Relaxed structures from a DFT study of these cases:
- bulk wurtzite Al0.67Sc0.33N; ordered alloy with zigzag chains of the rarer cation, stress-free
- bulk bcc Mo; stress-free
- a shorted capacitor of wurtzite Al0.67Sc0.33N (0001) between Mo(110) electrodes; 10 cation planes thick, ordered alloy with zigzag chains of the rarer cation, bcc Mo strained to fit the film, abrupt single-domain model

They can include metastable forms, forms that only their symmetry keeps from distorting, and reference structures, such as a clean host or a free molecule. Many lattices were held, and may come from another functional. Learned potentials proposed many of the starting structures, and made any amorphous part.

An electrode's bulk crystal (Mo), relaxed in r2SCAN+rVV10 with the lattice free:
{"group": "Im-3m", "cell": {"a": 3.14}, "sites": [["Mo", "2a", 0, 0, 0]]}

A periodic stack of film and electrode (60 Al, 60 Mo, 90 N and 30 Sc atoms), relaxed in r2SCAN+rVV10 with its third lattice vector free:
240
Lattice="5.6364 0 0 -2.8182 14.7152 0 -2.0391 -0.3408 36.3804" pbc="T T T"
Al -0.123 6.534 0.014
N 2.81 1.804 1.804
N -0.048 3.096 1.826
N 2.937 11.636 1.818
N 0.091 12.852 1.797
N -0.002 6.628 1.884
N 2.809 7.961 1.867
N 5.392 0.012 2.05
N 2.537 4.865 2.071
N -0.195 9.766 2.054
Sc 1.912 9.805 2.301
Sc -0.947 14.665 2.262
Sc -1.015 4.885 2.389
Al -1.033 8.093 2.449
Al 1.838 13.022 2.449
Al 4.566 1.667 2.474
Al 1.734 3.195 2.465
Al 1.762 6.548 2.497
Al -0.959 11.456 2.466
N 4.499 1.767 4.337
N 1.669 3.074 4.333
N -1.106 7.998 4.33
N -1.073 11.564 4.332
N 1.739 12.906 4.319
N 1.704 6.655 4.368
N 1.957 -0.04 4.458
N -0.9 4.878 4.54
N 1.975 9.791 4.484
Sc -0.126 -0.015 4.816
Sc -0.113 9.772 4.822
Al 2.726 1.637 4.933
Sc 2.644 4.861 4.864
Al -0.081 6.558 4.949
Al 2.756 8.108 4.934
Al 2.778 11.462 4.93
Al -0.045 13.015 4.926
Al -0.097 3.197 4.954
N 2.809 1.745 6.812
N -0.008 3.097 6.826
N -0.002 6.659 6.826
N 2.824 8.008 6.817
N 2.839 11.568 6.807
N 0.019 12.912 6.805
N -0.22 -0.022 6.986
N 2.577 4.872 7.017
N -0.212 9.781 6.995
Sc 1.861 -0.037 7.348
Sc -0.967 4.881 7.341
Sc 1.871 9.79 7.34
Al 4.592 1.648 7.418
Al 1.771 3.188 7.43
Al 1.779 6.564 7.422
Al -1.033 8.109 7.422
Al -1.018 11.463 7.409
Al 1.797 13.012 7.409
N 4.519 1.752 9.297
N 1.7 3.089 9.304
N 1.705 6.664 9.302
N -1.111 8.006 9.302
N -1.102 11.565 9.29
N 1.715 12.908 9.29
N 1.941 -0.031 9.5
N -0.883 4.878 9.498
N 1.945 9.788 9.497
Sc -0.151 -0.025 9.824
Sc 2.661 4.876 9.817
Sc -0.146 9.784 9.822
Al 2.746 1.653 9.911
Al -0.076 3.194 9.908
Al -0.073 6.561 9.907
Al 2.748 8.103 9.908
Al 2.757 11.47 9.903
Al -0.062 13.003 9.904
N 2.825 1.755 11.787
N 0.005 3.093 11.786
N 0.003 6.657 11.786
N 2.822 8 11.786
N -2.802 11.569 11.782
N 0.016 12.9 11.781
N -0.227 -0.027 11.974
N 2.586 4.875 11.974
N -0.225 9.781 11.98
Sc 1.866 -0.032 12.296
Sc -0.961 4.874 12.302
Sc 1.867 9.786 12.301
Al 4.602 1.652 12.395
Al 1.782 3.194 12.396
Al 1.781 6.557 12.391
Al -1.036 8.099 12.391
Al -1.027 11.465 12.395
Al 1.79 13.007 12.393
N -1.109 1.75 14.271
N 1.708 3.092 14.277
N 1.703 6.655 14.269
N -1.115 7.997 14.269
N -1.103 11.566 14.275
N 1.714 12.908 14.27
N 1.948 -0.03 14.447
N -0.883 4.87 14.465
N 1.944 9.784 14.463
Sc -0.137 -0.027 14.792
Sc 2.663 4.875 14.8
Sc -0.148 9.777 14.788
Al 2.752 1.646 14.881
Al -0.072 3.189 14.883
Al -0.076 6.554 14.874
Al 2.744 8.097 14.874
Al -2.883 11.468 14.877
Al -0.062 13.013 14.88
N -0.003 6.655 16.748
N 2.829 1.742 16.761
N 0.005 3.084 16.761
N 2.816 7.994 16.75
N -2.805 11.572 16.755
N 0.017 12.917 16.758
N -0.211 -0.024 16.944
N 2.581 4.875 16.969
N -0.226 9.774 16.952
Sc 1.865 -0.028 17.312
Sc -0.953 4.869 17.271
Sc 1.872 9.786 17.262
Al -1.023 11.469 17.349
Al -1.031 1.642 17.379
Al 1.782 3.178 17.368
Al 1.766 6.565 17.367
Al -1.045 8.089 17.359
Al 1.797 13.019 17.368
N 1.706 3.068 19.242
N 1.669 6.679 19.246
N -1.137 7.982 19.236
N -1.086 11.569 19.219
N 1.73 12.925 19.245
N -1.107 1.736 19.261
N -0.874 4.862 19.42
N 1.958 9.792 19.42
N 1.947 -0.026 19.487
Sc 2.653 4.878 19.703
Sc -0.143 9.768 19.709
Sc -0.139 -0.025 19.832
Al 2.73 8.099 19.849
Al -2.859 11.472 19.826
Al 2.759 1.661 19.892
Al -0.067 3.189 19.855
Al -0.105 6.548 19.866
Al -0.051 12.996 19.857
N 0.009 3.083 21.733
N 2.789 7.991 21.747
N -2.745 11.573 21.695
N 0.053 12.87 21.726
N 2.854 1.787 21.788
N 2.514 4.884 21.795
N -0.07 6.656 21.763
N -0.205 9.757 21.837
N -0.216 -0.029 22.019
Sc 1.873 9.813 22.228
Sc 1.916 -0.051 22.318
Sc -1.038 4.847 22.295
Al 1.723 6.523 22.317
Al -0.966 11.405 22.345
Al -1 1.662 22.41
Al 1.781 3.238 22.358
Al -1.067 8.152 22.361
Al 1.833 12.979 22.362
Mo -0.42 -0.066 24.657
Mo 1.563 4.881 24.84
Mo 3.331 2.381 24.911
Mo 0.503 2.49 24.905
Mo -0.327 7.219 24.911
Mo 2.471 7.372 24.893
Mo 0.447 9.815 24.86
Mo -2.286 9.815 24.98
Mo 1.408 12.234 24.974
Mo -1.417 12.277 24.979
Mo 2.38 -0.051 25.081
Mo -1.325 4.838 25.08
Mo -1.34 1.206 27.092
Mo 1.434 1.184 27.089
Mo -0.368 3.636 27.116
Mo 2.404 3.636 27.105
Mo -2.279 6.105 27.109
Mo 0.573 6.098 27.092
Mo -1.327 8.553 27.08
Mo 1.465 8.555 27.081
Mo -3.26 10.988 27.096
Mo -0.43 11.007 27.11
Mo -2.344 13.468 27.133
Mo 0.533 13.469 27.124
Mo -0.407 -0.019 29.334
Mo 0.541 2.427 29.349
Mo 3.369 2.42 29.34
Mo 1.513 4.883 29.339
Mo -0.407 7.318 29.318
Mo 2.414 7.332 29.314
Mo -2.306 9.782 29.308
Mo 0.501 9.773 29.319
Mo -1.378 12.231 29.339
Mo 1.413 12.232 29.333
Mo 2.398 -0.023 29.35
Mo -1.322 4.88 29.354
Mo 0.606 6.103 31.546
Mo -1.39 8.55 31.521
Mo 1.43 8.553 31.492
Mo -3.319 11.023 31.5
Mo 0.489 13.453 31.546
Mo -1.31 1.193 31.603
Mo 1.491 1.198 31.58
Mo 2.484 3.637 31.599
Mo -0.333 3.669 31.599
Mo -2.214 6.109 31.585
Mo -0.488 10.992 31.603
Mo -2.347 13.434 31.561
Mo -2.661 9.984 33.614
Mo 2.322 0.07 33.661
Mo 1.743 4.828 33.713
Mo -0.281 7.26 33.684
Mo -1.399 12.224 33.742
Mo -0.436 -0.215 33.789
Mo -2.065 2.333 33.773
Mo 0.587 2.461 33.821
Mo -1.327 4.943 33.813
Mo -3.211 7.507 33.816
Mo 0.163 9.569 33.894
Mo 1.229 12.219 33.873
N 2.296 1.51 35.483
N -3.034 11.28 35.463
N -0.57 2.659 35.641
N -0.227 12.57 35.64
N -0.416 6.307 35.68
N -3.143 7.644 35.879
N 2.612 4.579 35.968
N 0.007 9.477 36.113
N -2.949 14.325 36.141
Sc 3.44 -0.284 36.243
Sc -2.099 9.409 36.237
Al 0.59 1.294 36.328
Sc 0.513 4.5 36.268
Al -2.046 12.702 36.324
Al -2.287 2.903 36.365
Al 0.708 7.738 36.363
Al 0.808 11.136 36.355
